Relaxed structures from a DFT study of the (11-25)[1-100] symmetric tilt grain boundary in hcp Os

They can include metastable forms and reference structures, such as a clean host or a free molecule. Learned potentials proposed many of the starting structures, and made any amorphous part.

One form of the boundary (Os66), relaxed in r2SCAN:
66
Lattice="4.7424 0 0 2.3712 8.0929 0 0 0 24.8323" pbc="T T T"
Os 4.34 5.785 0.398
Os 2.773 2.308 0.733
Os 6.733 6.931 1.134
Os 5.117 3.479 1.468
Os 4.332 8.08 1.826
Os 2.767 4.62 2.253
Os 4.357 1.16 2.578
Os 5.171 5.778 2.957
Os 1.921 2.304 3.225
Os 2.757 6.953 3.717
Os 4.397 3.498 4.049
Os 2.781 0.028 4.33
Os 1.964 4.697 4.844
Os 0.371 1.211 5.152
Os 4.383 5.811 5.476
Os 2.78 2.32 5.599
Os 5.15 3.441 6.773
Os 2.131 6.607 6.773
Os 4.379 8.036 6.773
Os 2.78 2.32 7.947
Os 4.383 5.811 8.07
Os 0.371 1.211 8.395
Os 1.964 4.697 8.703
Os 2.781 0.028 9.216
Os 4.397 3.498 9.498
Os 2.757 6.953 9.829
Os 1.921 2.304 10.321
Os 5.171 5.778 10.589
Os 4.357 1.16 10.968
Os 2.767 4.62 11.294
Os 4.332 8.08 11.72
Os 5.117 3.479 12.079
Os 6.733 6.931 12.412
Os 2.773 2.308 12.814
Os 4.34 5.785 13.149
Os 0.38 1.162 13.55
Os 1.996 4.614 13.884
Os 2.782 0.013 14.242
Os 4.346 3.472 14.669
Os 2.756 6.933 14.995
Os 1.942 2.315 15.373
Os 5.193 5.789 15.641
Os 4.357 1.139 16.133
Os 2.717 4.595 16.465
Os 4.333 8.065 16.747
Os 5.15 3.396 17.26
Os 6.743 6.882 17.568
Os 2.731 2.282 17.892
Os 4.334 5.773 18.016
Os 2.734 0.057 19.19
Os 4.982 1.486 19.19
Os 1.964 4.651 19.19
Os 4.334 5.773 20.363
Os 2.731 2.282 20.487
Os 6.743 6.882 20.811
Os 5.15 3.396 21.119
Os 4.333 8.065 21.632
Os 2.717 4.595 21.914
Os 4.357 1.139 22.246
Os 5.193 5.789 22.738
Os 1.942 2.315 23.006
Os 2.756 6.933 23.384
Os 4.346 3.472 23.71
Os 2.782 0.013 24.137
Os 1.996 4.614 24.495
Os 0.38 1.162 24.829

One form of the boundary (Os68), relaxed in r2SCAN:
68
Lattice="4.7424 0 0 2.3712 8.0929 0 0 0 25.5397" pbc="T T T"
Os 1.962 3.544 0.186
Os 0.386 0.07 0.544
Os 4.318 4.687 0.93
Os 2.737 1.221 1.303
Os 1.966 5.863 1.642
Os 5.152 2.364 1.985
Os 4.309 7.014 2.424
Os 2.708 3.556 2.754
Os 4.306 0.064 3.113
Os 5.157 4.739 3.424
Os 1.962 1.264 3.871
Os 2.677 5.871 4.222
Os 4.338 2.417 4.432
Os 5.096 7.071 5.017
Os 0.341 0.058 5.625
Os 2.09 3.315 5.683
Os 4.313 4.627 5.769
Os 4.332 2.238 6.917
Os 2.404 5.86 6.95
Os 2.019 1.097 7.422
Os 5.203 4.513 8.01
Os 6.745 8.065 8.233
Os 2.735 3.452 8.557
Os 4.35 6.879 8.903
Os 5.201 2.239 9.351
Os 2.012 5.759 9.665
Os 2.779 1.082 9.997
Os 4.335 4.538 10.415
Os 2.804 8.024 10.778
Os 2.009 3.413 11.148
Os 5.148 6.862 11.466
Os 4.358 2.227 11.852
Os 2.784 5.723 12.239
Os 2.004 1.093 12.604
Os 5.152 4.549 12.956
Os 6.728 8.023 13.314
Os 2.796 3.406 13.7
Os 4.376 6.871 14.073
Os 5.148 2.23 14.412
Os 1.962 5.729 14.755
Os 2.804 1.079 15.194
Os 4.406 4.537 15.524
Os 2.807 8.029 15.883
Os 1.956 3.354 16.194
Os 5.151 6.829 16.641
Os 4.436 2.222 16.992
Os 2.775 5.676 17.202
Os 2.017 1.022 17.786
Os 6.773 8.035 18.394
Os 2.801 3.466 18.539
Os 5.024 4.778 18.453
Os 4.71 2.233 19.72
Os 2.782 5.855 19.687
Os 5.095 6.996 20.192
Os 1.911 3.58 20.78
Os 0.369 0.028 21.002
Os 4.379 4.641 21.327
Os 2.764 1.214 21.672
Os 1.913 5.854 22.121
Os 5.102 2.334 22.435
Os 4.335 7.011 22.767
Os 2.778 3.554 23.185
Os 4.309 0.069 23.547
Os 5.104 4.68 23.917
Os 1.966 1.231 24.235
Os 2.755 5.866 24.622
Os 4.33 2.37 25.009
Os 5.109 7 25.374

One form of the boundary (Os68), relaxed in r2SCAN:
68
Lattice="4.7424 0 0 2.3712 8.0929 0 0 0 25.5401" pbc="T T T"
Os 5.561 5.14 0.176
Os 3.969 1.677 0.542
Os 3.172 6.273 0.928
Os 1.591 2.816 1.315
Os 5.566 7.46 1.633
Os 3.989 3.978 2.003
Os 0.778 0.492 2.365
Os 1.593 5.128 2.783
Os 3.197 1.713 3.116
Os 4.015 6.286 3.43
Os 5.535 2.832 3.878
Os 6.291 7.498 4.223
Os 3.188 4.019 4.548
Os 1.645 0.467 4.77
Os 5.576 5.143 5.359
Os 3.59 1.813 5.83
Os 3.146 6.284 5.864
Os 0.756 0.581 7.012
Os 5.647 7.362 7.098
Os 3.898 4.104 7.156
Os 1.54 3.024 7.765
Os 3.153 6.464 8.348
Os 3.863 1.825 8.559
Os 5.52 5.31 8.91
Os 1.601 0.692 9.357
Os 3.121 4.111 9.668
Os 6.265 7.602 10.027
Os 5.495 2.968 10.357
Os 3.967 6.411 10.796
Os 3.152 1.817 11.139
Os 1.552 5.268 11.478
Os 0.762 0.641 11.851
Os 3.943 4.116 12.237
Os 5.519 7.591 12.595
Os 1.553 2.953 12.946
Os 3.145 6.416 13.312
Os 3.941 1.82 13.698
Os 5.523 5.277 14.085
Os 1.548 0.633 14.403
Os 3.124 4.115 14.773
Os 6.335 7.601 15.135
Os 5.521 2.965 15.553
Os 3.916 6.38 15.886
Os 3.099 1.807 16.2
Os 1.579 5.261 16.648
Os 0.822 0.595 16.994
Os 3.926 4.074 17.318
Os 5.468 7.626 17.54
Os 1.538 2.95 18.129
Os 3.968 1.809 18.634
Os 3.524 6.28 18.6
Os 6.357 7.512 19.782
Os 1.467 0.731 19.868
Os 3.216 3.989 19.926
Os 5.574 5.069 20.535
Os 3.96 1.629 21.118
Os 3.25 6.268 21.329
Os 1.594 2.783 21.68
Os 5.513 7.4 22.127
Os 3.992 3.982 22.438
Os 0.849 0.491 22.797
Os 1.618 5.125 23.127
Os 3.147 1.682 23.566
Os 3.962 6.276 23.909
Os 5.561 2.825 24.248
Os 6.352 7.452 24.621
Os 3.17 3.977 25.007
Os 1.594 0.502 25.365

One form of the boundary (Os134), relaxed in r2SCAN:
134
Lattice="9.4848 0 0 -2.3712 8.0929 0 0 0 25.1792" pbc="T T T"
Os 0.216 1.141 0.019
Os 4.963 1.147 0.034
Os -0.57 5.762 0.395
Os 4.187 5.783 0.395
Os 2.624 2.282 0.757
Os 7.351 2.294 0.769
Os 6.565 6.922 1.141
Os 1.825 6.92 1.167
Os 0.219 3.459 1.469
Os 4.952 3.476 1.51
Os -0.577 8.075 1.823
Os 4.168 8.074 1.839
Os 2.634 4.612 2.234
Os 7.369 4.601 2.228
Os 8.947 1.145 2.607
Os 4.214 1.147 2.655
Os 0.2 5.803 2.925
Os 5.01 5.781 2.976
Os 1.78 2.297 3.222
Os 6.495 2.353 3.277
Os 2.626 6.933 3.734
Os 7.357 6.958 3.716
Os -0.502 3.451 4.055
Os 4.23 3.492 4.118
Os 7.332 0.073 4.333
Os 0.245 8.063 4.342
Os 1.696 4.584 4.636
Os 6.669 4.627 4.767
Os 0.234 1.11 5.227
Os 4.987 1.125 5.285
Os 2.551 2.254 5.632
Os -0.53 5.774 5.569
Os 4.792 5.962 5.63
Os 7.417 2.326 5.688
Os 3.001 4.585 6.661
Os 2.127 0.002 6.872
Os 6.873 0.03 6.897
Os 0.417 3.433 6.916
Os 5.295 3.465 7.063
Os 6.957 6.948 7.339
Os 2.166 7.031 7.434
Os 2.955 2.366 8.046
Os 7.691 2.333 8.082
Os -0.265 5.787 8.188
Os 4.594 5.845 8.27
Os 0.52 1.193 8.561
Os 5.265 1.22 8.595
Os 6.871 4.675 8.923
Os 2.085 4.679 8.978
Os 0.585 8.068 9.34
Os 7.699 0.053 9.366
Os -0.183 3.516 9.658
Os 4.551 3.506 9.702
Os -1.815 6.947 9.988
Os 2.929 6.949 10.035
Os 2.114 2.303 10.46
Os 6.839 2.318 10.492
Os 0.547 5.818 10.817
Os 5.329 5.787 10.798
Os -0.212 1.176 11.149
Os 4.518 1.169 11.166
Os 2.925 4.636 11.513
Os 7.685 4.639 11.49
Os 2.118 0.012 11.895
Os 6.872 0.002 11.89
Os 0.558 3.491 12.255
Os 5.286 3.491 12.267
Os 2.15 6.946 12.624
Os 6.898 6.952 12.608
Os 2.926 2.31 12.984
Os 7.684 2.331 12.984
Os 4.49 5.811 13.347
Os -0.237 5.799 13.359
Os 0.549 1.171 13.731
Os 5.288 1.173 13.757
Os 2.162 4.617 14.1
Os 6.894 4.634 14.059
Os 2.946 0.019 14.429
Os 7.691 0.018 14.413
Os -0.255 3.492 14.818
Os 4.48 3.481 14.824
Os -1.833 6.948 15.197
Os 2.899 6.946 15.245
Os 6.913 2.29 15.515
Os 2.104 2.312 15.566
Os 5.334 5.796 15.812
Os 0.618 5.74 15.867
Os -0.243 1.135 16.305
Os 4.487 1.16 16.324
Os 7.616 4.642 16.645
Os 2.883 4.601 16.708
Os 6.869 0.03 16.932
Os -0.218 8.02 16.922
Os 5.418 3.509 17.226
Os 0.444 3.466 17.357
Os 6.879 6.982 17.817
Os 2.127 6.968 17.874
Os 2.322 2.131 18.219
Os 7.643 2.319 18.158
Os 4.562 5.839 18.221
Os -0.304 5.766 18.278
Os 4.113 3.508 19.25
Os 6.697 4.66 19.506
Os 0.24 8.063 19.487
Os 4.987 8.091 19.461
Os 1.818 4.628 19.652
Os 0.157 1.144 19.928
Os 4.947 1.062 20.024
Os 4.159 5.727 20.636
Os -0.577 5.76 20.671
Os 7.378 2.306 20.777
Os 2.52 2.248 20.859
Os 1.848 6.873 21.185
Os 6.594 6.899 21.151
Os 0.243 3.418 21.513
Os 5.029 3.414 21.567
Os 6.529 0.025 21.93
Os -0.586 8.04 21.956
Os 7.297 4.577 22.248
Os 2.563 4.587 22.292
Os 4.185 1.144 22.625
Os 8.929 1.146 22.578
Os 5 5.79 23.05
Os 0.274 5.775 23.082
Os 1.785 2.306 23.388
Os 6.566 2.275 23.406
Os 7.326 6.917 23.739
Os 2.595 6.923 23.756
Os -0.571 3.454 24.08
Os 4.189 3.457 24.103
Os 0.242 8.091 24.48
Os 4.996 8.081 24.484
Os 6.555 4.602 24.845
Os 1.828 4.602 24.857

One form of the boundary (Os134), relaxed in r2SCAN:
134
Lattice="9.4848 0 0 -2.3712 8.0929 0 0 0 25.1724" pbc="T T T"
Os 3.95 1.74 0.073
Os 8.664 1.762 0.08
Os -1.598 6.347 0.437
Os 3.118 6.363 0.451
Os 1.554 2.89 0.829
Os 6.28 2.894 0.828
Os 0.787 7.535 1.156
Os 5.515 7.533 1.169
Os -0.789 4.03 1.516
Os 3.936 4.065 1.531
Os 0.745 0.585 1.893
Os 5.508 0.573 1.947
Os 1.548 5.208 2.289
Os 6.289 5.21 2.272
Os 3.17 1.767 2.616
Os 7.832 1.75 2.659
Os -0.778 6.382 2.918
Os 3.974 6.332 2.96
Os 0.761 2.896 3.432
Os 5.512 2.922 3.43
Os 6.247 7.565 3.731
Os 1.53 7.543 3.755
Os 7.877 4.088 4.003
Os 3.086 4.029 4.15
Os 1.643 0.57 4.313
Os 6.302 0.629 4.556
Os 5.542 5.262 4.828
Os 0.769 5.248 4.851
Os 3.9 1.767 5.231
Os 8.482 1.815 5.216
Os -1.62 6.373 5.328
Os 3.12 6.37 5.369
Os 1.526 3.126 6.317
Os 6.197 2.474 6.547
Os -0.939 4.084 6.543
Os 5.59 7.453 6.534
Os 0.755 0.578 6.56
Os 4.026 4.003 6.565
Os 0.817 7.436 6.562
Os 3.163 6.356 7.74
Os -1.568 6.356 7.777
Os 3.919 1.758 7.875
Os 8.492 1.824 7.882
Os 0.831 5.195 8.207
Os 5.576 5.253 8.279
Os 6.332 0.628 8.549
Os 1.684 0.552 8.792
Os 3.156 4.048 9.02
Os 7.938 4.081 9.102
Os 1.568 7.525 9.352
Os 6.294 7.559 9.368
Os 0.806 2.883 9.702
Os 5.56 2.915 9.676
Os 4.024 6.333 10.15
Os -0.727 6.369 10.184
Os 7.88 1.742 10.445
Os 3.213 1.757 10.489
Os 1.59 5.192 10.803
Os 6.338 5.198 10.83
Os 5.55 0.554 11.15
Os 0.792 0.57 11.214
Os -0.741 4.024 11.594
Os 3.986 4.049 11.569
Os 0.834 7.522 11.949
Os 5.565 7.521 11.935
Os 1.599 2.878 12.277
Os 6.325 2.881 12.274
Os -1.551 6.331 12.666
Os 3.163 6.353 12.659
Os 3.996 1.73 13.037
Os 8.712 1.746 13.023
Os 0.834 5.199 13.414
Os 5.56 5.203 13.415
Os 6.327 0.558 13.742
Os 1.598 0.56 13.755
Os 3.178 4.028 14.117
Os 7.903 4.062 14.102
Os 1.606 7.52 14.533
Os 6.368 7.508 14.48
Os 0.825 2.883 14.858
Os 5.565 2.885 14.875
Os -0.719 6.343 15.246
Os 3.944 6.326 15.202
Os 7.892 1.711 15.504
Os 3.14 1.761 15.547
Os 1.601 5.171 16.016
Os 6.352 5.197 16.018
Os 0.866 0.528 16.317
Os 5.584 0.55 16.341
Os -0.763 4.005 16.589
Os 4.027 4.064 16.736
Os 5.47 7.523 16.899
Os 0.812 7.464 17.142
Os 1.571 2.831 17.414
Os 6.345 2.845 17.437
Os -1.368 6.278 17.802
Os 3.213 6.326 17.817
Os 8.734 1.72 17.914
Os 3.994 1.723 17.955
Os 5.587 4.967 18.903
Os 1.523 0.64 19.12
Os 6.297 0.657 19.149
Os 8.053 4.009 19.129
Os 0.916 5.618 19.134
Os 6.358 7.515 19.146
Os 3.088 4.09 19.151
Os 3.95 1.737 20.326
Os 8.682 1.737 20.364
Os -1.378 6.269 20.469
Os 3.194 6.335 20.462
Os 6.283 2.898 20.793
Os 1.538 2.84 20.865
Os 0.782 7.465 21.135
Os 5.429 7.541 21.378
Os 3.957 4.045 21.606
Os -0.824 4.012 21.689
Os 5.545 0.568 21.938
Os 0.82 0.534 21.954
Os 1.554 5.177 22.262
Os 6.308 5.21 22.289
Os 3.089 1.76 22.736
Os 7.84 1.724 22.771
Os -0.766 6.351 23.031
Os 3.9 6.336 23.075
Os 0.776 2.895 23.416
Os 5.524 2.901 23.389
Os 1.563 7.539 23.736
Os 6.321 7.523 23.801
Os 3.128 4.044 24.155
Os 7.855 4.069 24.18
Os 1.548 0.572 24.521
Os 6.279 0.571 24.535
Os 0.788 5.212 24.861
Os 5.515 5.215 24.863

The cleaved cell (Os66), relaxed in r2SCAN:
66
Lattice="4.7424 0 0 2.3712 8.0929 0 0 0 37.8323" pbc="T T F"
Os 4.329 8.077 6.721
Os 6.748 6.987 7.322
Os 2.736 2.276 7.749
Os 4.373 5.843 8.038
Os 0.355 1.206 8.32
Os 1.995 4.681 8.645
Os 2.798 0.005 9.097
Os 4.388 3.521 9.363
Os 2.767 6.954 9.779
Os 1.951 2.315 10.157
Os 5.158 5.77 10.515
Os 4.358 1.171 10.887
Os 2.778 4.63 11.219
Os 1.974 0 11.626
Os 5.133 3.473 11.961
Os 6.732 6.927 12.328
Os 2.778 2.312 12.71
Os 4.345 5.784 13.06
Os 0.392 1.158 13.462
Os 1.993 4.611 13.776
Os 2.788 0.015 14.161
Os 4.353 3.474 14.567
Os 2.764 6.933 14.907
Os 1.949 2.314 15.27
Os 5.199 5.785 15.55
Os 4.362 1.134 16.039
Os 2.728 4.588 16.364
Os 4.34 8.066 16.662
Os 5.156 3.394 17.156
Os 6.743 6.874 17.469
Os 2.735 2.277 17.796
Os 4.335 5.775 17.924
Os 2.749 0.054 19.098
Os 4.994 1.493 19.095
Os 1.972 4.646 19.097
Os 4.34 5.77 20.269
Os 2.739 2.276 20.394
Os 6.746 6.875 20.727
Os 5.159 3.393 21.031
Os 4.341 8.063 21.541
Os 2.728 4.589 21.815
Os 4.361 1.136 22.167
Os 5.196 5.786 22.644
Os 1.948 2.313 22.914
Os 2.766 6.931 23.294
Os 4.351 3.467 23.621
Os 2.786 0.011 24.047
Os 1.999 4.61 24.392
Os 0.395 1.148 24.753
Os 4.344 5.785 25.136
Os 2.77 2.31 25.482
Os 6.736 6.938 25.872
Os 5.144 3.457 26.211
Os 1.975 0.009 26.593
Os 2.77 4.635 26.945
Os 4.34 1.147 27.305
Os 5.176 5.78 27.685
Os 1.992 2.328 28.039
Os 2.742 6.984 28.474
Os 4.328 3.465 28.74
Os 2.759 0.05 29.16
Os 2.029 4.671 29.513
Os 0.385 1.212 29.785
Os 4.39 5.734 30.092
Os 2.754 2.356 30.499
Os 5.173 3.437 31.112

The cleaved cell (Os66, net moment 0.7 μB), relaxed in r2SCAN:
66
Lattice="4.7424 0 0 2.3712 8.0929 0 0 0 37.8323" pbc="T T F"
Os 2.791 2.241 7.058
Os 4.373 5.756 7.401
Os 0.372 1.232 7.676
Os 2.005 4.634 8.019
Os 2.77 0.019 8.325
Os 4.375 3.516 8.66
Os 2.756 6.981 8.992
Os 1.976 2.318 9.436
Os 5.169 5.774 9.79
Os 4.355 1.153 10.148
Os 2.784 4.627 10.518
Os 1.972 0.001 10.898
Os 5.139 3.469 11.255
Os 6.738 6.933 11.585
Os 2.782 2.3 11.979
Os 4.35 5.785 12.336
Os 0.393 1.152 12.722
Os 1.998 4.601 13.059
Os 2.793 0.002 13.418
Os 4.354 3.465 13.842
Os 2.768 6.933 14.177
Os 1.95 2.313 14.551
Os 5.204 5.788 14.825
Os 4.366 1.138 15.302
Os 2.729 4.588 15.646
Os 4.347 8.063 15.93
Os 5.162 3.391 16.437
Os 6.748 6.877 16.744
Os 2.741 2.273 17.069
Os 4.342 5.766 17.195
Os 2.743 0.055 18.372
Os 4.99 1.49 18.38
Os 1.969 4.65 18.38
Os 4.332 5.782 19.538
Os 2.732 2.287 19.66
Os 6.744 6.882 19.987
Os 5.151 3.404 20.31
Os 4.332 8.074 20.808
Os 2.723 4.593 21.093
Os 4.357 1.141 21.425
Os 5.194 5.788 21.915
Os 1.946 2.312 22.199
Os 2.761 6.937 22.562
Os 4.348 3.478 22.889
Os 2.784 0.027 23.298
Os 1.995 4.619 23.674
Os 0.394 1.156 24.02
Os 4.34 5.79 24.409
Os 2.773 2.317 24.752
Os 6.725 6.939 25.126
Os 5.14 3.47 25.49
Os 4.346 8.09 25.857
Os 2.766 4.635 26.24
Os 4.358 1.17 26.576
Os 5.153 5.783 26.951
Os 1.971 2.328 27.309
Os 2.774 6.943 27.689
Os 4.33 3.475 28.029
Os 2.784 0.026 28.39
Os 2.005 4.686 28.832
Os 0.384 1.216 29.178
Os 4.36 5.807 29.521
Os 2.754 2.333 29.799
Os 6.757 7.027 30.16
Os 5.126 3.466 30.422
Os 4.338 8.018 30.775
